Relaxed structures: Fm-3m CaS(100) on R-3c Ba3W2O9(01-12)

9 cells of CaS(100) on 2 of Ba3W2O9(01-12), with [02-1] along [2-201]; the film is strained by +4.7% and −1.3% in the plane and −0.4% along its normal. The learned potential PET-MAD placed the film on the substrate, for up to three pairs of terminations. DFT then relaxed up to 6 Å on each side of the interface, with the rest of the substrate held and the rest of the film rigid, and the same atoms of each slab alone.

The interface (48 Ba, 63 Ca, 144 O, 63 S and 32 W atoms), relaxed in r2SCAN+rVV10:
350
Lattice="7.4355 10.1004 0 -7.4355 10.1004 0 0 0 53.76" pbc="T T F"
O 0.381 1.061 6.515
O 0.381 11.161 6.515
O -3.338 14.095 6.512
O 4.097 14.095 6.512
O -2.15 6.638 7.319
O -5.863 8.513 7.318
O 1.572 8.513 7.318
O -2.15 16.739 7.319
Ba 1.543 3.405 7.509
Ba -2.172 11.75 7.51
Ba 5.264 11.75 7.51
Ba 1.543 13.505 7.509
W -2.721 5.038 7.845
W -6.439 10.112 7.844
W 0.996 10.112 7.844
W -2.721 15.139 7.845
O -1.078 4.207 8.105
O -4.797 10.945 8.106
O 2.638 10.945 8.106
O -1.077 14.308 8.105
O 2.86 5.703 8.301
O -0.859 9.451 8.299
O 6.577 9.451 8.299
O 2.86 15.804 8.301
Ba 0.08 6.855 9.074
Ba -3.637 8.298 9.073
Ba 3.799 8.298 9.073
Ba 0.08 16.956 9.074
O 0.157 1.526 9.169
O 0.157 11.626 9.169
O -3.561 13.625 9.165
O 3.875 13.625 9.165
O -2.56 5.76 9.845
O -6.276 9.39 9.845
O 1.159 9.39 9.845
O -2.56 15.86 9.845
O 1.382 4.233 10.017
O -2.334 10.92 10.019
O 5.101 10.92 10.019
O 1.382 14.334 10.017
W 3.002 5.028 10.273
W -0.715 10.126 10.274
W 6.721 10.126 10.274
W 3.002 15.129 10.273
O -4.92 6.691 10.83
O 2.516 6.691 10.83
O -1.205 8.463 10.827
O 6.23 8.463 10.827
Ba -1.28 3.424 10.878
Ba -4.999 11.73 10.877
Ba 2.436 11.73 10.877
Ba -1.28 13.524 10.878
O -0.092 0.786 11.788
O -0.092 10.887 11.788
O -3.811 14.365 11.788
O 3.624 14.365 11.788
O -0.148 5.863 11.927
O -3.866 9.287 11.927
O 3.57 9.287 11.927
O -0.148 15.964 11.927
O 0.975 3.41 12.816
Ba -2.685 6.717 12.776
Ba 4.75 6.717 12.776
Ba 1.032 8.433 12.776
O -2.743 11.74 12.816
O 4.693 11.74 12.816
O 0.975 13.511 12.816
Ba 1.033 18.534 12.776
W 0.488 5.05 13.418
W -3.23 10.1 13.418
W 4.206 10.1 13.418
W 0.488 15.151 13.418
O 2.079 5.877 13.689
O -1.638 9.274 13.689
O 5.797 9.274 13.689
O 2.079 15.977 13.689
O -1.422 4.313 13.775
O -5.139 10.837 13.775
O 2.296 10.837 13.775
O -1.422 14.414 13.775
Ba -0.421 1.716 14.567
O -0.421 6.524 14.567
O -4.138 8.627 14.567
O 3.297 8.627 14.567
Ba -0.421 11.816 14.567
Ba -4.139 13.434 14.567
Ba 3.297 13.434 14.567
O -0.421 16.624 14.567
O 0.58 4.313 15.359
O -2.921 5.877 15.445
O -6.639 9.274 15.445
O 0.797 9.274 15.445
O -3.138 10.837 15.359
O 4.298 10.837 15.359
O 0.58 14.414 15.359
O -2.921 15.977 15.445
W -1.329 5.05 15.716
W -5.047 10.1 15.716
W 2.388 10.1 15.716
W -1.329 15.151 15.716
O -1.816 3.41 16.319
O -5.534 11.74 16.319
O 1.901 11.74 16.319
O -1.816 13.511 16.319
Ba 1.844 6.717 16.358
Ba -1.874 8.433 16.358
Ba 5.562 8.433 16.358
Ba 1.844 16.818 16.358
O -0.693 5.863 17.207
O -4.411 9.287 17.207
O 3.025 9.287 17.207
O -0.693 15.964 17.207
O 2.994 4.237 17.354
O -0.724 10.914 17.354
O 6.712 10.914 17.354
O 2.994 14.338 17.354
Ba 0.457 3.383 18.203
O -3.318 6.69 18.243
O 4.117 6.69 18.243
O 0.4 8.461 18.243
Ba -3.26 11.768 18.203
Ba 4.175 11.768 18.203
Ba 0.457 13.484 18.203
O 0.4 18.561 18.243
W 3.63 5.05 18.845
W -0.087 10.1 18.845
W 7.348 10.1 18.845
W 3.63 15.151 18.845
O -2.214 4.223 19.116
O -5.932 10.927 19.116
O 1.504 10.927 19.116
O -2.214 14.324 19.116
O 1.721 5.787 19.202
O -1.997 9.364 19.202
O 5.439 9.364 19.202
O 1.721 15.887 19.202
O -0.996 1.474 19.994
Ba -0.996 6.766 19.994
Ba -4.714 8.384 19.994
Ba 2.722 8.384 19.994
O -0.996 11.574 19.994
O -4.714 13.677 19.994
O 2.722 13.677 19.994
Ba -0.996 16.867 19.994
O -3.713 5.787 20.786
O 3.723 5.787 20.786
O 0.005 9.364 20.786
O 0.005 19.464 20.786
O 0.222 4.223 20.872
O -3.496 10.927 20.872
O 3.94 10.927 20.872
O 0.222 14.324 20.872
W 1.813 5.05 21.143
W -1.905 10.1 21.143
W 5.531 10.1 21.143
W 1.813 15.151 21.143
O 1.326 6.69 21.745
O -2.392 8.461 21.745
O 5.044 8.461 21.745
O 1.326 16.79 21.745
Ba -2.449 3.383 21.785
Ba -6.167 11.768 21.785
Ba 1.269 11.768 21.785
Ba -2.449 13.484 21.785
O 2.463 4.244 22.631
O -1.271 10.921 22.626
O 6.165 10.907 22.64
O 2.437 14.318 22.623
O -1.254 5.853 22.722
O 2.418 9.315 22.77
O -5.108 9.38 22.796
O -1.388 15.886 22.781
Ba -3.824 6.692 23.612
Ba -0.125 8.44 23.64
O -0.175 3.389 23.654
Ba 3.587 6.704 23.715
O -3.953 11.761 23.727
Ba -0.141 18.592 23.718
O 3.486 11.729 23.798
O -0.29 13.515 23.773
W -0.657 5.048 24.222
W -4.409 10.083 24.312
W 2.975 10.053 24.318
W -0.711 15.217 24.317
O -2.558 4.307 24.543
O 0.974 5.79 24.547
O -2.788 9.312 24.481
O 0.935 15.942 24.475
O 4.617 9.319 24.605
O 1.099 10.826 24.684
O -6.306 10.918 24.835
O -2.611 14.45 24.9
O -1.542 6.505 25.347
O -1.495 16.735 25.34
Ba 2.271 3.322 25.435
O -5.259 8.638 25.39
O 2.092 8.566 25.363
Ba -1.522 11.841 25.397
Ba 5.913 11.845 25.354
Ba 2.102 13.337 25.42
O -0.617 4.282 26.171
O -4.063 5.827 26.221
O -4.24 10.858 26.238
O -0.401 9.22 26.26
O 3.016 10.708 26.335
O -0.546 14.535 26.3
W -2.478 4.94 26.542
O 3.528 6.082 26.5
O -0.245 19.464 26.501
W 1.195 10.043 26.7
W -6.095 10.25 26.771
W -2.324 15.262 26.808
O 4.321 13.459 27.021
Ba 0.72 6.564 27.1
Ba -2.867 8.395 27.085
Ba 0.944 16.88 27.066
Ba 4.473 8.497 27.218
O 0.526 11.591 27.262
O 0.792 1.673 27.512
O -3.04 13.907 27.688
O -1.946 5.902 27.98
O -5.336 9.177 28.024
O -1.585 16.391 28.037
O 1.643 8.93 28.058
Ca 0.287 2.408 30.04
S 0.794 5.314 30.056
S -1.805 8.7 30.097
S 2.239 16.499 30.069
Ca -2.16 5.81 30.25
S 7.062 9.723 30.218
Ca -3.763 14.685 30.154
S 3.901 7.611 30.279
Ca 1.148 8.286 30.33
Ca -4.909 9.25 30.294
S -4.282 11.962 30.271
S 4.826 13.15 30.3
S 1.513 11.009 30.447
Ca -1.365 11.498 30.358
Ca 1.93 13.703 30.404
S -0.91 14.209 30.362
Ca -0.784 16.995 30.35
Ca 4.312 10.461 30.532
S 0.256 2.491 33.016
Ca 0.701 5.277 33.006
S -3.879 14.834 33.04
S -2.219 5.882 33.056
Ca 3.937 7.528 33.102
S 1.051 8.1 33.098
Ca -1.835 8.664 33.054
S -4.737 9.203 33.08
S -1.423 11.448 33.118
Ca -4.323 12.031 33.063
Ca 4.837 13.179 33.098
S 1.923 13.749 33.141
Ca -0.998 14.264 33.117
Ca 2.296 16.526 33.056
S -0.597 17.079 33.106
Ca -0.195 19.895 33.074
S 4.368 10.353 33.188
Ca 1.464 10.934 33.164
Ca 0.242 2.493 35.913
S 0.655 5.299 35.913
Ca -2.237 5.86 35.913
S 3.96 7.543 35.913
Ca 1.068 8.104 35.913
S -1.823 8.666 35.913
Ca -4.715 9.227 35.913
Ca 4.373 10.349 35.913
S 1.481 10.91 35.913
Ca -1.41 11.471 35.913
S -4.302 12.033 35.913
S 4.786 13.155 35.913
Ca 1.894 13.716 35.913
S -0.997 14.277 35.913
Ca -3.889 14.838 35.913
S 2.307 16.522 35.913
Ca -0.584 17.083 35.913
S -0.171 19.888 35.913
S 0.242 2.493 38.744
Ca 0.655 5.299 38.744
S -2.237 5.86 38.744
Ca 3.96 7.543 38.744
S 1.068 8.104 38.744
Ca -1.823 8.666 38.744
S -4.715 9.227 38.744
S 4.373 10.349 38.744
Ca 1.481 10.91 38.744
S -1.41 11.471 38.744
Ca -4.302 12.033 38.744
Ca 4.786 13.155 38.744
S 1.894 13.716 38.744
Ca -0.997 14.277 38.744
S -3.889 14.838 38.744
Ca 2.307 16.522 38.744
S -0.584 17.083 38.744
Ca -0.171 19.888 38.744
Ca 0.242 2.493 41.574
S 0.655 5.299 41.574
Ca -2.237 5.86 41.574
S 3.96 7.543 41.574
Ca 1.068 8.104 41.574
S -1.823 8.666 41.574
Ca -4.715 9.227 41.574
Ca 4.373 10.349 41.574
S 1.481 10.91 41.574
Ca -1.41 11.471 41.574
S -4.302 12.033 41.574
S 4.786 13.155 41.574
Ca 1.894 13.716 41.574
S -0.997 14.277 41.574
Ca -3.889 14.838 41.574
S 2.307 16.522 41.574
Ca -0.584 17.083 41.574
S -0.171 19.888 41.574
S 0.243 2.494 44.382
Ca 0.661 5.298 44.417
S -2.236 5.86 44.382
Ca 3.966 7.542 44.417
S 1.069 8.105 44.382
Ca -1.817 8.665 44.417
S -4.714 9.227 44.382
S 4.374 10.349 44.382
Ca 1.488 10.909 44.417
S -1.409 11.472 44.382
Ca -4.296 12.031 44.417
Ca 4.792 13.154 44.417
S 1.895 13.716 44.382
Ca -0.991 14.276 44.417
S -3.888 14.838 44.382
Ca 2.314 16.52 44.417
S -0.583 17.083 44.382
Ca -0.165 19.887 44.417
Ca 0.248 2.491 47.154
S 0.66 5.299 47.239
Ca -2.231 5.858 47.154
S 3.965 7.543 47.239
Ca 1.074 8.102 47.154
S -1.818 8.665 47.239
Ca -4.709 9.225 47.154
Ca 4.379 10.347 47.154
S 1.486 10.91 47.239
Ca -1.404 11.469 47.154
S -4.297 12.032 47.239
S 4.791 13.155 47.239
Ca 1.9 13.714 47.154
S -0.992 14.277 47.239
Ca -3.883 14.836 47.154
S 2.313 16.521 47.239
Ca -0.578 17.081 47.154
S -0.166 19.888 47.239

The strained slab of Fm-3m CaS(100) alone (63 Ca and 63 S atoms), relaxed in r2SCAN+rVV10:
126
Lattice="7.4355 10.1004 0 -7.4355 10.1004 0 0 0 30.24" pbc="T T F"
S 0.669 5.312 6.624
S 3.973 7.556 6.626
S -1.811 8.677 6.626
S 1.494 10.922 6.625
S -4.289 12.044 6.625
S 4.798 13.166 6.625
S -0.985 14.289 6.625
S 2.321 16.533 6.625
S -0.159 19.9 6.623
Ca 0.256 2.503 6.713
Ca -2.223 5.869 6.712
Ca 1.082 8.114 6.712
Ca -4.701 9.236 6.712
Ca 4.386 10.36 6.712
Ca -1.398 11.481 6.712
Ca 1.908 13.726 6.712
Ca -3.874 14.848 6.713
Ca -0.571 17.093 6.712
Ca 0.667 5.309 9.449
Ca 3.971 7.555 9.449
Ca -1.811 8.677 9.449
Ca 1.493 10.921 9.448
Ca -4.291 12.044 9.45
Ca 4.796 13.165 9.449
Ca -0.985 14.288 9.449
Ca 2.319 16.533 9.449
Ca -0.159 19.899 9.448
S 0.253 2.505 9.481
S -2.227 5.873 9.482
S 1.078 8.117 9.481
S -4.705 9.239 9.481
S 4.383 10.362 9.481
S -1.4 11.484 9.481
S 1.905 13.728 9.481
S -3.878 14.851 9.481
S -0.575 17.096 9.481
Ca 0.251 2.506 12.291
S 0.664 5.311 12.291
Ca -2.228 5.873 12.291
S 3.969 7.556 12.291
Ca 1.077 8.117 12.291
S -1.814 8.678 12.291
Ca -4.706 9.239 12.291
Ca 4.382 10.362 12.291
S 1.49 10.923 12.291
Ca -1.401 11.484 12.291
S -4.293 12.045 12.291
S 4.795 13.167 12.291
Ca 1.903 13.729 12.291
S -0.988 14.29 12.291
Ca -3.88 14.851 12.291
S 2.316 16.534 12.291
Ca -0.575 17.095 12.291
S -0.162 19.901 12.291
S 0.251 2.506 15.122
Ca 0.664 5.311 15.122
S -2.228 5.873 15.122
Ca 3.969 7.556 15.122
S 1.077 8.117 15.122
Ca -1.814 8.678 15.122
S -4.706 9.239 15.122
S 4.382 10.362 15.122
Ca 1.49 10.923 15.122
S -1.401 11.484 15.122
Ca -4.293 12.045 15.122
Ca 4.795 13.167 15.122
S 1.903 13.729 15.122
Ca -0.988 14.29 15.122
S -3.88 14.851 15.122
Ca 2.316 16.534 15.122
S -0.575 17.095 15.122
Ca -0.162 19.901 15.122
Ca 0.251 2.506 17.953
S 0.664 5.311 17.953
Ca -2.228 5.873 17.953
S 3.969 7.556 17.953
Ca 1.077 8.117 17.953
S -1.814 8.678 17.953
Ca -4.706 9.239 17.953
Ca 4.382 10.362 17.953
S 1.49 10.923 17.953
Ca -1.401 11.484 17.953
S -4.293 12.045 17.953
S 4.795 13.167 17.953
Ca 1.903 13.729 17.953
S -0.988 14.29 17.953
Ca -3.88 14.851 17.953
S 2.316 16.534 17.953
Ca -0.575 17.095 17.953
S -0.162 19.901 17.953
S 0.252 2.506 20.76
Ca 0.67 5.31 20.795
S -2.227 5.873 20.76
Ca 3.975 7.555 20.795
S 1.078 8.117 20.76
Ca -1.808 8.677 20.795
S -4.705 9.24 20.76
S 4.383 10.362 20.76
Ca 1.497 10.922 20.795
S -1.4 11.484 20.76
Ca -4.287 12.044 20.795
Ca 4.801 13.166 20.795
S 1.904 13.729 20.76
Ca -0.982 14.289 20.795
S -3.879 14.851 20.76
Ca 2.323 16.533 20.795
S -0.574 17.096 20.76
Ca -0.156 19.9 20.795
Ca 0.257 2.504 23.532
Ca -2.221 5.87 23.532
Ca 1.083 8.115 23.532
Ca -4.7 9.237 23.532
Ca 4.388 10.36 23.532
Ca -1.395 11.482 23.532
Ca 1.909 13.726 23.532
Ca -3.874 14.849 23.532
Ca -0.569 17.093 23.532
S 0.669 5.311 23.617
S 3.974 7.556 23.617
S -1.809 8.678 23.617
S 1.496 10.922 23.617
S -4.288 12.045 23.617
S 4.8 13.167 23.617
S -0.983 14.289 23.617
S 2.322 16.534 23.617
S -0.157 19.901 23.617
